Relaxed surfaces of Sc2GeSe (I41/amd)

Miller indices refer to the conventional cell with roughly a = 5.5 Å, c = 11.0 Å. A slab's termination, or an adsorbate's site, needn't be the most stable one. Unless it was free, the lattice is the bulk crystal's, which may come from another functional.

A (100) slab with O added as an adsorbate (16 Ge, 1 O, 32 Sc and 16 Se atoms), relaxed in r2SCAN with the first 32 atoms held:
65
Lattice="10.9727 0 0 0 11.0373 0 0 0 23.1296" pbc="T T F"
Ge 4.115 1.371 6.117
Ge 9.601 1.371 6.117
Se 1.372 4.164 6.064
Se 6.858 4.164 6.064
Se 4.115 6.873 6.064
Se 9.601 6.873 6.064
Ge 1.372 9.666 6.117
Ge 6.858 9.666 6.117
Sc 1.372 1.348 6.294
Sc 6.858 1.348 6.294
Sc 4.115 9.689 6.294
Sc 9.601 9.689 6.294
Sc 4.115 4.053 6.364
Sc 9.601 4.053 6.364
Sc 1.372 6.985 6.364
Sc 6.858 6.985 6.364
Sc 4.115 1.436 8.904
Sc 9.601 1.436 8.904
Sc 1.372 4.196 8.899
Sc 6.858 4.196 8.899
Sc 4.115 6.842 8.899
Sc 9.601 6.842 8.899
Sc 1.372 9.601 8.904
Sc 6.858 9.601 8.904
Se 1.372 1.383 8.976
Se 6.858 1.383 8.976
Ge 4.115 4.142 8.985
Ge 9.601 4.142 8.985
Ge 1.372 6.895 8.985
Ge 6.858 6.895 8.985
Se 4.115 9.654 8.976
Se 9.601 9.654 8.976
Ge 4.094 1.373 11.645
Ge 9.583 1.399 11.629
Se 1.37 4.117 11.643
Ge 6.835 9.677 11.636
Sc 1.351 1.298 11.734
Sc 6.832 1.347 11.719
Sc 4.109 4.09 11.721
Sc 9.601 4.099 11.725
Se 6.862 4.155 11.655
Sc 1.397 6.941 11.671
Se 4.143 6.907 11.658
Se 9.638 6.916 11.694
Sc 6.895 6.972 11.724
Ge 1.352 9.626 11.694
Sc 4.098 9.714 11.737
Sc 9.578 9.738 11.738
Sc 4.094 1.462 14.266
Sc 9.55 1.514 14.251
Sc 1.346 3.983 14.311
Sc 6.871 4.21 14.335
Sc 4.334 6.888 14.33
Sc 6.829 9.606 14.258
Sc 9.789 6.917 14.423
Sc 1.298 9.433 14.372
Ge 4.106 4.148 14.485
Ge 9.614 4.174 14.523
Ge 1.659 6.616 14.549
Ge 6.984 6.923 14.536
Se 9.47 9.851 14.482
Se 1.345 1.253 14.586
Se 6.811 1.402 14.558
Se 4.084 9.673 14.583
O 0.433 7.863 15.289

A (100) slab with O added as an adsorbate (16 Ge, 1 O, 32 Sc and 16 Se atoms), relaxed in r2SCAN with the first 32 atoms held:
65
Lattice="10.9727 0 0 0 11.0373 0 0 0 23.1296" pbc="T T F"
Ge 4.115 1.371 6.117
Ge 9.601 1.371 6.117
Se 1.372 4.164 6.064
Se 6.858 4.164 6.064
Se 4.115 6.873 6.064
Se 9.601 6.873 6.064
Ge 1.372 9.666 6.117
Ge 6.858 9.666 6.117
Sc 1.372 1.348 6.294
Sc 6.858 1.348 6.294
Sc 4.115 9.689 6.294
Sc 9.601 9.689 6.294
Sc 4.115 4.053 6.364
Sc 9.601 4.053 6.364
Sc 1.372 6.985 6.364
Sc 6.858 6.985 6.364
Sc 4.115 1.436 8.904
Sc 9.601 1.436 8.904
Sc 1.372 4.196 8.899
Sc 6.858 4.196 8.899
Sc 4.115 6.842 8.899
Sc 9.601 6.842 8.899
Sc 1.372 9.601 8.904
Sc 6.858 9.601 8.904
Se 1.372 1.383 8.976
Se 6.858 1.383 8.976
Ge 4.115 4.142 8.985
Ge 9.601 4.142 8.985
Ge 1.372 6.895 8.985
Ge 6.858 6.895 8.985
Se 4.115 9.654 8.976
Se 9.601 9.654 8.976
Ge 9.602 1.374 11.649
Ge 6.857 9.663 11.649
Sc 1.366 1.32 11.723
Sc 6.859 1.328 11.733
Ge 4.113 1.386 11.66
Se 1.371 4.133 11.662
Sc 4.107 4.099 11.678
Se 6.857 4.144 11.67
Sc 9.605 4.077 11.723
Sc 1.379 6.939 11.678
Se 4.116 6.904 11.662
Se 9.602 6.893 11.67
Sc 6.854 6.961 11.723
Ge 1.373 9.651 11.66
Sc 4.121 9.718 11.723
Sc 9.601 9.709 11.733
Sc 4.103 1.381 14.271
Sc 9.601 1.465 14.265
Sc 6.939 4.205 14.348
Sc 9.52 6.832 14.348
Sc 6.858 9.572 14.265
Sc 1.383 9.656 14.271
Sc 1.434 4.193 14.355
Sc 4.053 6.844 14.355
Ge 4.208 4.051 14.473
Ge 9.636 4.136 14.535
Ge 6.823 6.901 14.535
Ge 1.279 6.987 14.473
Se 1.371 1.368 14.586
Se 6.856 1.361 14.57
Se 4.115 9.669 14.586
Se 9.603 9.677 14.57
O 2.743 5.519 15.219

A (100) slab (16 Ge, 32 Sc and 16 Se atoms), relaxed in r2SCAN with the first 32 atoms held:
64
Lattice="10.9727 0 0 0 11.0373 0 0 0 23.1296" pbc="T T F"
Ge 4.115 1.371 6.117
Ge 9.601 1.371 6.117
Se 1.372 4.164 6.064
Se 6.858 4.164 6.064
Se 4.115 6.873 6.064
Se 9.601 6.873 6.064
Ge 1.372 9.666 6.117
Ge 6.858 9.666 6.117
Sc 1.372 1.348 6.294
Sc 6.858 1.348 6.294
Sc 4.115 9.689 6.294
Sc 9.601 9.689 6.294
Sc 4.115 4.053 6.364
Sc 9.601 4.053 6.364
Sc 1.372 6.985 6.364
Sc 6.858 6.985 6.364
Sc 4.115 1.436 8.904
Sc 9.601 1.436 8.904
Sc 1.372 4.196 8.899
Sc 6.858 4.196 8.899
Sc 4.115 6.842 8.899
Sc 9.601 6.842 8.899
Sc 1.372 9.601 8.904
Sc 6.858 9.601 8.904
Se 1.372 1.383 8.976
Se 6.858 1.383 8.976
Ge 4.115 4.142 8.985
Ge 9.601 4.142 8.985
Ge 1.372 6.895 8.985
Ge 6.858 6.895 8.985
Se 4.115 9.654 8.976
Se 9.601 9.654 8.976
Ge 4.115 1.376 11.644
Ge 9.601 1.376 11.644
Ge 1.372 9.662 11.645
Ge 6.858 9.661 11.645
Sc 1.372 1.324 11.729
Sc 6.857 1.323 11.729
Se 1.372 4.136 11.654
Sc 4.115 4.082 11.726
Se 6.858 4.135 11.654
Sc 9.601 4.083 11.726
Se 4.114 6.901 11.654
Se 9.6 6.901 11.654
Sc 1.371 6.954 11.726
Sc 6.856 6.954 11.726
Sc 4.115 9.714 11.73
Sc 9.601 9.715 11.73
Sc 4.116 1.464 14.265
Sc 9.603 1.464 14.265
Sc 1.371 4.169 14.336
Sc 6.859 4.168 14.335
Sc 4.114 6.867 14.336
Sc 9.601 6.866 14.335
Sc 1.373 9.572 14.265
Sc 6.859 9.571 14.265
Ge 4.116 4.145 14.512
Ge 9.602 4.146 14.511
Ge 1.372 6.888 14.512
Ge 6.858 6.888 14.512
Se 1.373 1.353 14.566
Se 6.859 1.353 14.566
Se 4.115 9.681 14.566
Se 9.602 9.681 14.566
